Relaxed structures: amorphous Fe68P22Y10

A learned potential made each cell by melting and quenching, and DFT then relaxed it at 0 K.

A cell of the glass, with its volume free (Fe68P22Y10), relaxed in r2SCAN:
100
Lattice="11.1037 0 0 0 11.1037 0 0 0 11.1037" pbc="T T T"
Fe 4.36 5.359 0.197
P 5.666 10.024 0.211
Fe 2.806 1.299 0.285
Fe 2.755 7.373 0.383
Fe 7.512 0.103 0.471
Fe 9.577 1.305 0.463
Fe 0.666 2.453 0.618
P 0.427 4.797 0.75
Fe 0.753 8.725 0.825
Fe 9.643 9.94 0.952
P 7.83 4.441 1.331
Y 9.38 6.91 1.372
Fe 4.635 2.779 1.526
Fe 2.655 4.219 1.455
P 6.484 7.421 1.506
Fe 4.405 8.719 1.613
Fe 2.511 10.213 1.629
Fe 4.699 0.227 1.901
Fe 0.605 0.428 1.868
Fe 9.847 3.951 1.914
Fe 5.793 5.177 2.019
Fe 1.151 6.496 2.148
Fe 7.236 9.601 2.214
P 3.588 6.217 2.382
Fe 2.765 1.69 2.631
P 10.199 1.955 2.709
Y 7.243 1.984 2.843
Fe 1.011 3.378 3.031
Fe 9.445 11.006 3.022
Fe 2.499 8.212 3.137
Fe 0.4 9.466 3.112
P 9.1 8.757 3.455
Fe 4.301 4.072 3.6
P 10.724 5.257 3.552
P 5.739 10.763 3.858
Fe 3.243 10.423 3.98
Y 7.898 5.329 4.125
Fe 10.706 7.373 4.089
Y 5.502 7.842 4.1
Fe 0.694 0.864 4.346
Fe 4.539 1.608 4.449
Fe 10.056 3.369 4.497
P 2.577 2.814 4.647
Fe 7.779 10.108 4.632
Y 2.175 5.873 4.92
Fe 9.365 1.113 5.125
Fe 10.312 9.921 5.217
P 5.31 5.326 5.467
P 8.124 2.961 5.569
P 3.274 8.5 5.593
Fe 6.877 0.91 5.735
Fe 5.975 3.202 5.74
Fe 0.817 3.167 5.922
Fe 10.309 5.64 5.921
Fe 1.526 9.972 5.925
Fe 8.963 7.975 5.999
Fe 4.75 10.357 5.964
P 0.182 7.928 6.144
Fe 2.626 0.986 6.297
P 6.912 8.991 6.464
Fe 0.046 0.927 6.804
P 4.95 1.475 6.846
Fe 9.809 3.524 6.973
Fe 8.713 10.596 7.001
Y 3.465 3.807 7.28
Y 5.024 7.272 7.411
Y 7.551 5.183 7.548
Fe 1.935 7.501 7.518
Fe 8.141 1.854 7.659
Fe 3.226 9.736 7.713
Fe 0.885 5.342 7.774
Fe 10.717 9.659 7.89
Fe 10.318 7.065 8.062
P 0.493 3.187 8.21
Fe 8.225 8.488 8.326
P 1.522 10.932 8.359
Y 6.157 10.58 8.64
Fe 3.723 0.97 8.686
Fe 5.886 2.599 8.682
Fe 10.227 1.402 9.009
P 5.281 4.972 9.214
Fe 2.98 5.98 9.324
P 3.474 8.232 9.312
Fe 1.679 1.794 9.368
Fe 1.325 8.761 9.512
Fe 8.97 10.63 9.615
P 8.786 6.704 9.735
P 7.731 1.701 9.945
Fe 1.634 4.149 10.003
Fe 3.87 3.183 10.143
Y 9.475 4.044 10.072
Fe 10.112 8.569 10.119
Fe 0.5 6.541 10.25
Fe 3.446 10.243 10.481
Fe 5.217 7.796 10.613
Fe 0.41 10.919 10.577
Fe 6.856 5.983 10.734
Fe 5.338 1.25 10.834
Fe 7.618 8.647 10.751
Fe 6.353 3.539 10.91

A cell of the glass, with its volume free (Fe68P22Y10), relaxed in r2SCAN:
100
Lattice="11.1372 0 0 0 11.1372 0 0 0 11.1372" pbc="T T T"
Fe 5.622 2.413 0.082
Fe 4.52 0.288 0.216
Y 10.359 3.435 0.165
Fe 5.245 6.565 0.309
Fe 1.985 1.885 0.429
Fe 7.214 4.723 0.522
Fe 3.897 8.998 0.542
Fe 4.136 4.352 0.673
Fe 8.557 9.784 0.654
Fe 7.478 7.412 0.957
Fe 9.975 7.857 1.028
Fe 1.959 10.478 0.952
Fe 1.35 7.859 1.098
P 11.019 5.918 1.329
Fe 10.993 0.687 1.429
Fe 7.598 2.036 1.536
Fe 1.84 4.766 1.65
Fe 6.485 10.591 1.653
Fe 8.911 5.816 2.02
Fe 3.445 6.83 2.02
P 5.329 1.441 2.128
Fe 5.394 8.438 2.192
P 8.822 0.114 2.334
P 0.949 2.648 2.408
Fe 11.072 9.594 2.4
Fe 6.206 5.899 2.502
Fe 4.022 10.832 2.52
Fe 5.792 3.523 2.576
Fe 3.339 2.49 2.689
P 8.178 3.863 2.84
P 4.004 4.887 2.945
Fe 9.795 2.111 3.048
Fe 2.635 9.043 2.964
Fe 10.714 4.388 3.148
Fe 1.583 0.498 3.165
Y 8.105 8.727 3.461
Y 0.59 6.991 3.836
Fe 2.045 4.462 4.01
Fe 10.263 11.134 4.139
Fe 7.997 5.878 4.244
P 5.551 9.852 4.156
Y 7.176 1.017 4.481
P 1.047 9.757 4.488
Fe 0.69 2.266 4.704
Fe 6.776 3.966 4.745
Y 4.551 7.195 4.656
Fe 9.286 3.62 4.947
Fe 4.358 3.832 4.906
Y 3.654 0.706 5.241
Fe 0.307 4.469 5.793
P 2.364 3.286 5.9
P 7.734 7.414 5.934
Fe 0.722 0.223 6.039
Fe 9.78 1.477 6.096
P 5.624 2.554 6.329
Fe 1.933 8.552 6.284
Fe 9.2 5.62 6.394
Y 9.974 9.091 6.409
Fe 2.488 5.53 6.491
P 0.341 6.665 6.565
Fe 7.839 2.95 6.756
Y 6.068 5.462 7.13
P 3.832 7.244 7.293
P 9.899 3.642 7.405
Y 6.31 9.285 7.364
P 2.442 0.137 7.54
P 7.553 0.624 7.58
Fe 3.947 3.532 7.575
P 10.514 0.334 7.93
Fe 3.4 9.367 7.958
Y 1.184 2.576 8.218
Fe 8.585 7.107 8.168
Fe 4.55 0.884 8.309
Fe 1.694 7.209 8.361
Fe 0.829 9.839 8.398
Fe 10.642 5.602 8.457
Fe 6.29 2.523 8.6
Fe 9.101 1.883 8.761
Fe 8.264 4.528 8.947
Fe 3.4 5.387 9.122
Fe 9.004 10.274 9.108
Fe 4.557 7.669 9.395
Fe 10.716 7.912 9.4
P 4.711 10.052 9.591
Fe 6.883 6.619 9.744
Fe 3.778 2.608 9.807
Fe 5.573 4.5 9.771
Fe 2.63 0.129 9.861
Fe 6.748 0.415 9.946
Fe 0.164 0.716 10.126
P 8.472 8.304 10.087
Fe 2.027 8.826 10.099
P 7.756 2.733 10.421
Fe 0.907 6.034 10.416
P 2.063 4.006 10.532
Fe 9.278 6.102 10.586
Fe 6.299 9.037 10.785
P 3.014 6.877 10.906
Fe 10.89 9.738 10.964
Fe 9.022 0.801 11.08

A cell of the glass, with its volume free (Fe68P22Y10), relaxed in r2SCAN:
100
Lattice="11.1742 0 0 0 11.1742 0 0 0 11.1742" pbc="T T T"
Fe 4.489 5.005 0.079
Fe 10.071 5.097 0.063
Fe 1.42 1.701 0.368
Fe 7.254 4.85 0.736
Fe 7.058 0.191 0.875
Fe 4.018 7.266 1.01
Fe 8.533 2.711 1.176
Fe 1.75 5.612 1.235
Fe 11.114 3.383 1.4
Y 10.403 0.328 1.649
Fe 2.646 3.384 1.586
P 10.89 6.564 1.649
Fe 6.087 8.913 1.715
Fe 5.354 3.454 1.768
Fe 4.906 0.858 1.9
Fe 8.304 7.151 1.905
Fe 3.602 9.536 1.89
P 8.302 9.521 2.232
Fe 2.472 0.574 2.347
Fe 10.46 8.658 2.267
Fe 9.283 4.963 2.411
Fe 5.968 6.164 2.381
P 1.324 9.778 2.391
P 3.824 5.255 2.452
Fe 1.753 7.528 2.689
Fe 7.4 3.832 3.14
Fe 1.117 2.369 3.284
Fe 0.384 4.768 3.282
Fe 9.716 2.698 3.419
P 5.124 9.878 3.592
Fe 3.503 2.689 3.697
Fe 4.261 7.502 3.672
P 5.746 2.352 3.794
Y 7.608 0.416 3.943
Fe 10.389 6.812 3.91
Fe 6.761 8.306 3.897
Fe 2.493 4.82 4.255
Fe 7.705 6.091 4.253
Fe 2.777 9.545 4.31
Fe 4.155 0.555 4.438
P 10.74 0.876 4.404
Fe 9.083 8.67 4.364
Fe 0.25 9.671 4.439
Fe 5.193 4.593 4.54
Fe 9.43 4.499 4.906
Fe 1.755 7.343 5.007
Fe 1.841 0.81 5.173
Fe 0.335 2.947 5.505
Fe 7.417 3.213 5.481
Fe 0.34 5.536 5.619
Fe 5.528 6.681 5.66
P 10.955 7.978 5.914
Fe 9.409 1.83 6.027
P 7.528 7.766 5.995
Fe 5.471 1.882 6.087
Fe 3.314 2.898 6.096
P 3.613 7.987 6.11
Fe 3.35 5.713 6.279
Fe 9.362 6.517 6.344
Y 5.605 9.841 6.382
Fe 7.312 5.366 6.748
P 3.603 0.611 6.839
P 7.467 0.904 6.78
P 1.708 4.281 6.817
Fe 5.167 4.305 7.038
P 10.969 0.649 7.227
Fe 9.575 3.874 7.208
Y 1.695 9.761 7.222
Y 9.145 9.772 7.174
Fe 7.135 2.974 7.979
Y 0.736 6.5 8.279
Fe 7.441 7.346 8.319
Fe 9.105 1.44 8.467
Fe 4.807 1.805 8.499
Y 1.691 1.991 8.543
Fe 3.066 4.467 8.692
Fe 9.117 5.685 8.653
Y 4.453 7.198 8.699
Fe 4.196 10.65 8.876
P 6.327 9.28 9.025
Fe 6.927 0.397 9.153
P 10.75 4.159 9.233
P 10.939 9.013 9.167
P 5.092 3.881 9.279
Fe 6.74 5.261 9.416
Fe 10.915 0.079 9.715
Fe 8.517 3.61 9.931
P 2.59 6.151 10.361
Fe 10.5 2.369 10.54
P 8.734 0.947 10.641
Fe 1.468 4.072 10.587
P 8.309 6.52 10.577
Y 8.633 9.247 10.641
P 5.194 0.694 10.702
Fe 3.723 2.53 10.758
Fe 6.39 2.674 10.753
Fe 3.04 0.102 11.01
Y 1.633 8.743 11.035
Fe 4.99 9.537 10.951
Fe 6.193 7.173 11.131

A cell of the glass, with its volume free (Fe68P22Y10), relaxed in r2SCAN:
100
Lattice="11.1875 0 0 0 11.1875 0 0 0 11.1875" pbc="T T T"
Fe 9.912 6.284 0.011
Y 3.761 1.6 0.116
P 3.589 5.85 0.061
P 9.502 4.094 0.228
Y 1.048 4.484 0.179
Fe 9.896 9.184 0.323
Fe 7.859 2.268 0.395
P 2.829 10.094 0.358
Fe 0.608 10.995 0.497
Fe 5.322 4.171 0.617
Fe 4.187 8.223 0.598
Fe 5.975 6.434 0.789
Fe 10.254 2.049 0.854
Fe 8.165 7.536 0.958
Fe 7.676 10.104 1.015
Fe 5.022 10.396 1.281
P 1.27 2.015 1.35
Fe 7.74 4.581 1.627
P 10.817 7.583 1.647
P 6.559 0.868 1.696
Fe 9.582 11.145 1.805
Fe 2.454 0.181 2.137
Fe 6.126 8.453 2.171
Fe 9.693 5.809 2.549
Y 3.466 6.571 2.737
Fe 0.295 9.624 2.701
Fe 10.652 3.457 2.785
P 5.687 4.83 2.754
Fe 9.012 8.65 2.9
Fe 4.558 0.822 3.004
Fe 6.358 2.691 3.008
Fe 8.705 1.908 3.096
Fe 0.171 1.073 3.198
P 1.053 5.222 3.236
Fe 7.187 6.545 3.232
Fe 4.056 9.543 3.528
Y 2.844 3.039 3.569
Fe 8.381 4.206 4.007
Fe 11.12 7.321 4.039
P 9.582 10.892 4.013
P 1.983 8.569 4.077
Y 6.852 10.57 4.081
P 5.43 7.829 4.298
Fe 2.026 10.859 4.283
P 8.979 6.528 4.754
P 5.262 2.066 4.904
Fe 10.697 4.869 4.893
Fe 10.112 2.42 5.154
Fe 4.07 0.162 5.329
P 1.198 1.719 5.309
Fe 9.322 8.932 5.293
Fe 7.486 2.451 5.543
Y 5.646 4.837 5.482
Fe 7.222 7.659 5.592
Fe 11.186 10.907 5.587
P 0.33 8.621 5.955
Fe 8.844 0.429 6.083
Y 2.228 6.438 6.053
Fe 5.089 9.19 6.197
Fe 2.429 9.539 6.265
Fe 8.72 4.794 6.489
Fe 6.124 0.713 6.636
Fe 3.711 2.223 6.643
Fe 10.563 6.592 6.76
Fe 7.533 9.77 6.924
Fe 1.567 0.499 7.21
P 9.117 2.541 7.262
P 4.68 6.597 7.429
Y 0.582 3.509 7.477
Fe 8.501 7.439 7.529
Fe 9.899 9.533 7.52
Fe 3.889 10.885 7.67
Fe 7.063 3.342 8.034
Fe 6.788 5.786 7.999
Fe 10.408 0.666 8.067
Fe 0.972 8.529 8.093
Fe 6.177 8.233 8.21
Fe 3.445 8.379 8.209
Fe 7.837 0.858 8.407
P 6.125 10.483 8.579
Fe 5.098 1.421 8.661
P 2.684 1.822 8.736
P 0.674 6.095 8.691
Y 4.063 4.328 8.9
Fe 9.379 5.236 8.871
Fe 10.109 7.709 9.318
Fe 2.012 10.556 9.307
Fe 8.286 9.495 9.439
Fe 9.509 2.723 9.54
P 10.937 9.958 9.602
Fe 4.974 6.979 9.776
Fe 0.62 1.487 9.886
Fe 7.696 6.975 9.884
Fe 4.348 9.881 9.871
P 6.079 2.76 10.125
Fe 7.388 4.628 10.308
Fe 9.346 0.373 10.496
Fe 6.566 0.379 10.571
Y 1.516 7.863 10.784
Fe 6.32 8.802 10.776
